Relaxed surfaces of ReGaGe (I4mm)

Miller indices refer to the conventional cell with roughly a = 3.3 Å, c = 8.2 Å. A slab's termination, or an adsorbate's site, needn't be the most stable one. Unless it was free, the lattice is the bulk crystal's, which may come from another functional.

A (110) slab (4 Ga, 4 Ge and 4 Re atoms), relaxed in r2SCAN:
12
Lattice="4.6079 0 0 -2.304 4.072 0 0 0 21.4319" pbc="T T F"
Ge 2.304 1.253 7.202
Ga 0 2.706 7.195
Re 2.304 4.064 7.396
Ga 2.304 2.689 9.546
Re 2.304 0.01 9.589
Ge 0 1.308 9.557
Re 0 0.01 11.843
Ge 2.304 1.308 11.875
Ga 0 2.689 11.886
Re 0 4.064 14.036
Ge 0 1.253 14.23
Ga 2.304 2.706 14.237

A (110) slab with H added as an adsorbate (12 Ga, 12 Ge, 1 H and 12 Re atoms), relaxed in r2SCAN with the first 18 atoms held:
37
Lattice="-6.9119 4.072 0 -6.9119 -4.072 0 0 0 21.4319" pbc="T T F"
Ga -6.912 -1.366 5.945
Ga -9.216 2.706 5.945
Ga -4.608 2.706 5.945
Ge -11.52 1.253 5.952
Ge -6.912 1.253 5.952
Ge -2.304 1.253 5.952
Re -9.216 -0.008 6.146
Re -4.608 -0.008 6.146
Re -6.912 4.064 6.146
Ge -6.912 -2.764 8.307
Ga -9.216 -1.383 8.296
Ga -4.608 -1.383 8.296
Re -11.52 0.01 8.339
Re -6.912 0.01 8.339
Re -2.304 0.01 8.339
Ge -9.216 1.308 8.307
Ge -4.608 1.308 8.307
Ga -6.912 2.689 8.296
Re -6.902 -4.061 10.605
Ga -6.914 -1.382 10.631
Re -9.227 0.012 10.605
Re -4.608 0.006 10.578
Ge -11.518 1.314 10.622
Ge -6.91 1.306 10.628
Ge -2.308 1.307 10.627
Ga -9.213 2.691 10.63
Ga -4.607 2.681 10.647
Re -11.519 -0.018 12.841
Re -6.916 -0.011 12.787
Re -2.303 -0.011 12.787
Ge -6.927 -2.81 12.969
Ga -9.237 -1.357 13.018
Ga -4.61 -1.376 12.978
Ge -4.611 1.232 12.975
Ge -9.204 1.261 12.973
Ga -6.899 2.716 13.012
H -11.479 -0.06 14.522
